Relaxed structures from a DFT study of the reaction O-Zr(NEtMe)3* + NH3 → O-Zr(NH2)(NEtMe)2* + HNEtMe (co-reactant's ligand exchange; following O-H* + Zr(NEtMe)4 → O-Zr(NEtMe)3* + HNEtMe; the grafted Zr is bonded to one O and one OH of the surface) on α-cristobalite SiO2(101) with 4.9 single silanols per nm²

They can include metastable forms and reference structures, such as a clean host or a free molecule. Learned potentials proposed many of the starting structures, and made any amorphous part.

A slab (C6H33N3O64Si32Zr), relaxed in r2SCAN+rVV10 with the first 40 atoms held:
139
Lattice="12.8567 0 0 -2.0524 12.6918 0 0 0 27.5" pbc="T T F"
H 7.08 2.814 6
H 3.353 5.987 6
H -0.375 9.16 6
H 8.755 12.333 6
H 1.73 0.184 6.474
H 10.859 3.357 6.474
H 7.132 6.53 6.474
H 3.405 9.703 6.474
O 5.86 1.102 7.332
O 2.133 4.275 7.332
O 11.262 7.448 7.332
O 7.535 10.621 7.332
Si 6.589 2.542 7.355
Si 2.862 5.715 7.355
Si -0.866 8.888 7.355
Si 8.264 12.061 7.355
Si 2.254 0.295 7.843
O 9.267 0.518 7.773
Si 11.383 3.467 7.843
O 5.539 3.691 7.773
Si 7.656 6.64 7.843
O 1.812 6.864 7.773
Si 3.929 9.813 7.843
O 10.941 10.037 7.773
O 0 2.816 7.898
O 9.129 5.989 7.898
O 5.402 9.162 7.898
O 1.675 12.335 7.898
Si 5.232 0.017 8.345
O 2.383 1.84 8.29
Si 1.505 3.19 8.345
O 11.512 5.013 8.29
Si 10.634 6.363 8.345
O 7.785 8.186 8.29
Si 6.907 9.536 8.345
O 4.058 11.358 8.29
O 7.806 2.577 8.414
O 4.078 5.75 8.414
O 0.351 8.923 8.414
O 9.481 12.096 8.414
Si 9.107 1.719 8.854
O 10.407 2.677 8.864
Si 5.379 4.893 8.851
O 6.68 5.85 8.862
Si 1.651 8.063 8.851
O 2.952 9.021 8.863
Si 10.778 11.237 8.851
O -0.776 12.192 8.864
O 5.228 0.665 9.823
O 1.52 3.828 9.825
O 10.659 7.008 9.822
O 6.92 10.192 9.82
O 1.475 7.458 10.339
O 10.56 10.656 10.341
O 8.939 1.147 10.361
O 5.202 4.319 10.35
O 9.206 5.345 11.236
O 5.456 8.536 11.222
Si 4.548 0.455 11.273
O 0.073 2.174 11.266
Si 0.857 3.594 11.272
Si 9.986 6.764 11.261
Si 6.252 9.944 11.261
O 1.711 11.734 11.263
O 3.567 1.684 11.623
O -0.165 4.807 11.594
O 8.959 7.966 11.592
O 5.234 11.147 11.622
Si 9.41 1.364 11.897
Si 5.672 4.549 11.883
Si 1.941 7.706 11.872
Si 11.066 10.852 11.868
O 7.141 3.935 12.149
O -0.328 10.217 12.064
O 10.876 0.758 12.182
O 5.805 6.122 12.231
O 3.411 7.1 12.158
O 2.059 9.277 12.191
O -1.667 12.417 12.243
O 9.513 2.93 12.272
O 5.746 0.482 12.371
Si 12.436 1.114 12.397
O 2.007 3.636 12.403
Si 8.688 4.312 12.379
O 11.142 6.789 12.394
Si 4.959 7.488 12.363
O 7.414 9.957 12.386
Si 1.208 10.645 12.369
Si -0.385 5.933 12.739
Si 8.736 9.09 12.737
Si 5.001 12.306 12.72
O 8.341 0.582 12.838
Si 3.341 2.795 12.796
O 4.616 3.799 12.842
O 0.883 6.934 12.828
O 10.01 10.078 12.828
O 8.922 5.002 13.84
O 5.217 8.177 13.822
O 1.445 11.238 13.825
O -0.158 1.761 13.869
H 6.136 8.159 14.126
H 0.765 1.761 14.167
O 3.028 2.134 14.224
H 9.833 4.968 14.165
O -0.731 5.221 14.164
O 8.376 8.366 14.154
O 4.632 11.62 14.175
H 8.74 7.485 14.302
H 4.94 10.719 14.344
H -0.291 4.388 14.363
H 3.776 1.688 14.759
H -1.08 10.692 15.072
H 5.822 1.321 15.335
H 2.031 0.215 15.527
H 3.405 8.034 15.539
H 1.887 8.931 15.456
Zr 2.436 11.563 15.537
H 10.583 11.933 15.48
N 4.951 0.945 15.696
C -1.443 11.342 15.871
C 2.776 8.752 16.077
N 3.479 9.998 16.343
C -0.318 12.252 16.355
H 4.761 1.427 16.568
H 5.406 9.213 16.643
H 11.027 10.712 16.674
H 5.57 11.737 16.693
N 0.865 11.535 16.825
H 2.423 8.282 17.006
H 1.365 0.227 17.15
C 4.653 9.826 17.167
C 5.257 11.162 17.568
H -0.098 10.05 18.001
H 4.387 9.257 18.073
C 0.662 10.839 18.076
H 4.531 11.76 18.124
H 6.132 11.018 18.203
H 1.595 10.372 18.396
H 0.337 11.53 18.867

A slab (C6H33N3O64Si32Zr), relaxed in r2SCAN+rVV10 with the first 40 atoms held:
139
Lattice="12.8567 0 0 -2.0524 12.6918 0 0 0 27.5" pbc="T T F"
H 7.08 2.814 6
H 3.353 5.987 6
H -0.375 9.16 6
H 8.755 12.333 6
H 1.73 0.184 6.474
H 10.859 3.357 6.474
H 7.132 6.53 6.474
H 3.405 9.703 6.474
O 5.86 1.102 7.332
O 2.133 4.275 7.332
O 11.262 7.448 7.332
O 7.535 10.621 7.332
Si 6.589 2.542 7.355
Si 2.862 5.715 7.355
Si -0.866 8.888 7.355
Si 8.264 12.061 7.355
Si 2.254 0.294 7.843
O 9.266 0.518 7.774
Si 11.383 3.467 7.843
O 5.539 3.691 7.774
Si 7.656 6.64 7.843
O 1.812 6.864 7.774
Si 3.929 9.813 7.843
O 10.942 10.037 7.774
O 0 2.816 7.898
O 9.129 5.989 7.898
O 5.402 9.162 7.898
O 1.675 12.335 7.898
Si 5.232 0.017 8.345
O 2.383 1.84 8.29
Si 1.505 3.19 8.345
O 11.512 5.013 8.29
Si 10.634 6.363 8.345
O 7.785 8.186 8.29
Si 6.907 9.536 8.345
O 4.058 11.358 8.29
O 7.806 2.577 8.414
O 4.078 5.75 8.414
O 0.351 8.923 8.414
O 9.48 12.096 8.414
Si 1.651 8.062 8.849
Si 9.108 1.719 8.853
O 10.407 2.678 8.864
Si 5.378 4.892 8.852
O 6.679 5.85 8.862
O 2.951 9.021 8.863
Si 10.779 11.238 8.852
O -0.776 12.194 8.864
O 5.226 0.663 9.825
O 1.519 3.837 9.82
O 10.654 7.01 9.822
O 6.914 10.191 9.822
O 1.472 7.444 10.33
O 10.576 10.659 10.346
O 8.945 1.142 10.357
O 5.204 4.317 10.351
O 9.182 5.372 11.244
O 5.441 8.555 11.242
Si 4.544 0.471 11.276
O 0.069 2.192 11.264
Si 0.851 3.612 11.266
Si 9.977 6.783 11.262
Si 6.245 9.958 11.266
O 1.7 11.755 11.286
O 3.568 1.707 11.615
O -0.175 4.824 11.583
O 8.963 7.996 11.589
O 5.237 11.171 11.625
Si 9.418 1.38 11.89
Si 5.671 4.557 11.884
Si 1.937 7.704 11.859
Si 11.074 10.869 11.875
O -0.323 10.233 12.101
O 10.88 0.773 12.188
O 9.521 2.949 12.242
O 7.136 3.939 12.16
O 5.805 6.132 12.218
O 3.404 7.096 12.155
O 2.062 9.279 12.15
O -1.659 12.437 12.237
O 5.743 0.501 12.375
Si 12.441 1.131 12.397
O 2.002 3.661 12.394
Si 8.684 4.322 12.38
O 11.131 6.8 12.398
Si 4.95 7.491 12.369
O 7.408 9.975 12.392
Si 1.221 10.646 12.383
Si -0.393 5.945 12.733
Si 8.735 9.116 12.739
Si 5.006 12.335 12.719
O 8.344 0.611 12.836
Si 3.332 2.816 12.789
O 4.61 3.816 12.846
O 0.874 6.946 12.82
O 10.007 10.107 12.832
O 8.928 4.985 13.849
O 5.195 8.155 13.84
O 1.503 11.198 13.848
O -0.147 1.776 13.869
H 6.112 8.139 14.148
H 0.779 1.783 14.16
O 3.004 2.15 14.211
H 9.842 4.957 14.164
O -0.731 5.227 14.158
O 8.377 8.396 14.158
O 4.643 11.668 14.184
H 8.793 7.548 14.344
H -0.288 4.394 14.351
H 5.039 10.819 14.418
H 2.554 8.583 14.707
H 3.757 1.711 14.751
H -1.02 10.565 15.136
H 5.803 1.39 15.286
H 2.033 0.149 15.424
H 10.617 11.812 15.436
Zr 2.488 11.604 15.547
N 4.946 1.002 15.667
H 2.135 7.296 15.832
C 2.306 8.37 15.75
C -1.401 11.269 15.879
H 1.367 8.877 15.996
C -0.301 12.24 16.297
H 4.35 8.267 16.399
H 4.763 1.485 16.54
N 3.669 10.247 16.543
C 3.436 8.82 16.659
H 11.072 10.699 16.727
N 0.901 11.591 16.817
H 1.365 0.26 17.042
H 5.745 10.203 16.981
H 4.96 11.773 17.205
C 4.815 10.693 17.31
H 3.203 8.563 17.706
H -0.026 10.155 18.078
C 0.712 10.968 18.108
H 4.699 10.477 18.383
H 1.655 10.548 18.458
H 0.363 11.696 18.855

A slab (C6H33N3O64Si32Zr), relaxed in r2SCAN+rVV10 with the first 40 atoms held:
139
Lattice="12.8567 0 0 -2.0524 12.6918 0 0 0 27.5" pbc="T T F"
H 7.08 2.814 6
H 3.353 5.987 6
H -0.375 9.16 6
H 8.755 12.333 6
H 1.73 0.184 6.474
H 10.859 3.357 6.474
H 7.132 6.53 6.474
H 3.405 9.703 6.474
O 5.86 1.102 7.332
O 2.133 4.275 7.332
O 11.262 7.448 7.332
O 7.535 10.621 7.332
Si 6.589 2.542 7.355
Si 2.862 5.715 7.355
Si -0.866 8.888 7.355
Si 8.264 12.061 7.355
Si 2.254 0.295 7.843
O 9.267 0.518 7.773
Si 11.383 3.467 7.843
O 5.539 3.691 7.773
Si 7.656 6.64 7.843
O 1.812 6.864 7.773
Si 3.929 9.813 7.843
O 10.941 10.037 7.773
O 0 2.816 7.898
O 9.129 5.989 7.898
O 5.402 9.162 7.898
O 1.675 12.335 7.898
Si 5.232 0.017 8.345
O 2.383 1.84 8.29
Si 1.505 3.19 8.345
O 11.512 5.013 8.29
Si 10.634 6.363 8.345
O 7.785 8.186 8.29
Si 6.907 9.536 8.345
O 4.058 11.358 8.29
O 7.806 2.577 8.414
O 4.078 5.75 8.414
O 0.351 8.923 8.414
O 9.481 12.096 8.414
Si 9.11 1.722 8.848
Si 5.379 4.893 8.849
Si 10.774 11.237 8.849
O 10.409 2.68 8.861
O 6.679 5.849 8.863
Si 1.649 8.064 8.854
O 2.952 9.019 8.865
O -0.774 12.186 8.867
O 5.255 0.616 9.848
O 1.548 3.827 9.823
O 10.681 7.02 9.814
O 6.891 10.166 9.836
O 8.952 1.154 10.347
O 5.198 4.306 10.343
O 1.457 7.475 10.348
O 10.507 10.673 10.338
O 0.159 2.095 11.226
O 9.198 5.348 11.177
Si 9.997 6.753 11.241
Si 4.622 0.379 11.315
Si 0.889 3.54 11.259
O 5.45 8.554 11.322
Si 6.263 9.959 11.309
O 1.761 11.668 11.313
O 3.616 1.609 11.642
O -0.172 4.713 11.587
O 8.982 7.953 11.587
O 5.289 11.18 11.7
Si 9.442 1.394 11.871
Si 5.695 4.534 11.866
Si 1.926 7.654 11.888
O -0.338 10.157 11.936
Si 11.055 10.82 11.852
O 10.906 0.762 12.129
O 7.166 3.917 12.111
O 3.401 7.045 12.128
O 9.585 2.968 12.223
O 5.81 6.104 12.218
Si 8.709 4.316 12.333
O 2.027 9.212 12.298
O -1.651 12.37 12.291
Si 12.462 1.081 12.372
O 2.043 3.591 12.391
O 11.153 6.729 12.374
Si 4.937 7.452 12.394
O 7.461 9.939 12.397
Si 1.163 10.585 12.364
O 5.764 0.398 12.458
Si -0.395 5.845 12.722
O 8.371 0.683 12.825
Si 3.385 2.763 12.752
O 4.649 3.765 12.83
O 0.882 6.831 12.82
Si 8.761 9.056 12.752
O 10.047 10.035 12.85
Si 5.093 12.319 12.853
O -0.156 1.787 13.829
O 8.928 5.035 13.785
O 5.097 8.03 13.91
O 1.22 11.168 13.858
H 0.758 1.771 14.148
H 9.831 4.984 14.131
O -0.755 5.11 14.136
O 3.044 2.11 14.208
H -0.448 4.2 14.24
H 8.67 7.365 14.21
H 6.001 8.225 14.192
O 8.444 8.302 14.161
O 5.075 11.762 14.348
H 3.651 1.443 14.542
H -1.019 8.034 14.682
H 4.422 11.157 14.772
H -0.946 9.717 15.133
H 4.001 9.235 15.422
C -0.767 8.698 15.523
H 0.764 6.484 15.596
H 1.977 0.288 15.696
Zr 1.55 10.374 15.666
N 0.645 8.572 15.86
N 3.574 10.012 15.926
C 1.063 7.262 16.308
H 2.15 7.237 16.403
H 10.102 8.655 16.366
H 10.887 11.598 16.582
C 11.127 8.452 16.68
H 4.172 10.241 16.711
C 1.906 0.065 16.766
H 12.679 0.64 16.794
H 11.178 7.416 17.017
N 0.758 11.652 17.049
C -1.611 12.488 17.104
H 2.245 0.969 17.295
H 0.637 6.999 17.286
H 11.372 9.101 17.524
H -1.762 12.339 18.174
C 0.874 11.306 18.452
H 1.578 10.476 18.581
H -0.077 10.989 18.898
H 1.26 12.15 19.041
